Relaxed structures: Cd2Hg2ZnTe5

In Cd2Hg2ZnTe5, every Cd atom was replaced by Be, Mg or Pb. Each began in the structure of Cd2Hg2ZnTe5, and the atoms and the lattice relaxed within its symmetry.

Cd2Hg2ZnTe5 (I-4m2), relaxed in PBEsol (VASP):
{"group": "I-4m2", "cell": {"a": 4.541, "c": 32.082}, "sites": [["Cd", "4e", 0, 0, 0.4046], ["Hg", "4e", 0, 0, 0.1984], ["Te", "2c", 0, 0.5, 0.25], ["Te", "4f", 0, 0.5, 0.0438], ["Te", "4f", 0, 0.5, 0.6466], ["Zn", "2a", 0, 0, 0]]}

Cd2Hg2ZnTe5 (I-4m2), relaxed in AM05 (SIESTA):
{"group": "I-4m2", "cell": {"a": 4.576, "c": 32.302}, "sites": [["Cd", "4e", 0, 0, 0.4044], ["Hg", "4e", 0, 0, 0.1983], ["Te", "2c", 0, 0.5, 0.25], ["Te", "4f", 0, 0.5, 0.0442], ["Te", "4f", 0, 0.5, 0.6469], ["Zn", "2a", 0, 0, 0]]}

Be2Hg2ZnTe5 (I-4m2), relaxed in r2SCAN (VASP):
{"group": "I-4m2", "cell": {"a": 4.279, "c": 31.291}, "sites": [["Be", "4e", 0, 0, 0.4079], ["Hg", "4e", 0, 0, 0.1921], ["Te", "2c", 0, 0.5, 0.25], ["Te", "4f", 0, 0.5, 0.0497], ["Te", "4f", 0, 0.5, 0.6336], ["Zn", "2a", 0, 0, 0]]}

Pb2Hg2ZnTe5 (I-4m2), unstable to distortion according to a learned potential, relaxed in r2SCAN (VASP):
{"group": "I-4m2", "cell": {"a": 4.662, "c": 35.478}, "sites": [["Hg", "4e", 0, 0, 0.204], ["Pb", "4e", 0, 0, 0.4015], ["Te", "2c", 0, 0.5, 0.25], ["Te", "4f", 0, 0.5, 0.0388], ["Te", "4f", 0, 0.5, 0.6575], ["Zn", "2a", 0, 0, 0]]}

Pb2Hg2ZnTe5 (I-4m2), unstable to distortion according to a learned potential, relaxed in AM05 (SIESTA):
{"group": "I-4m2", "cell": {"a": 4.694, "c": 34.969}, "sites": [["Hg", "4e", 0, 0, 0.2039], ["Pb", "4e", 0, 0, 0.4011], ["Te", "2c", 0, 0.5, 0.25], ["Te", "4f", 0, 0.5, 0.0392], ["Te", "4f", 0, 0.5, 0.658], ["Zn", "2a", 0, 0, 0]]}

Pb2Hg2ZnTe5 (I-4m2), held on the lattice of Cd2Hg2ZnTe5, relaxed in PBEsol (VASP):
{"group": "I-4m2", "cell": {"a": 4.541, "c": 32.082}, "sites": [["Hg", "4e", 0, 0, 0.2039], ["Pb", "4e", 0, 0, 0.4022], ["Te", "2c", 0, 0.5, 0.25], ["Te", "4f", 0, 0.5, 0.0374], ["Te", "4f", 0, 0.5, 0.6573], ["Zn", "2a", 0, 0, 0]]}

Pb2Hg2ZnTe5 (I-4m2), held on the lattice of Cd2Hg2ZnTe5, relaxed in r2SCAN (VASP):
{"group": "I-4m2", "cell": {"a": 4.577, "c": 32.454}, "sites": [["Hg", "4e", 0, 0, 0.204], ["Pb", "4e", 0, 0, 0.402], ["Te", "2c", 0, 0.5, 0.25], ["Te", "4f", 0, 0.5, 0.0377], ["Te", "4f", 0, 0.5, 0.6575], ["Zn", "2a", 0, 0, 0]]}
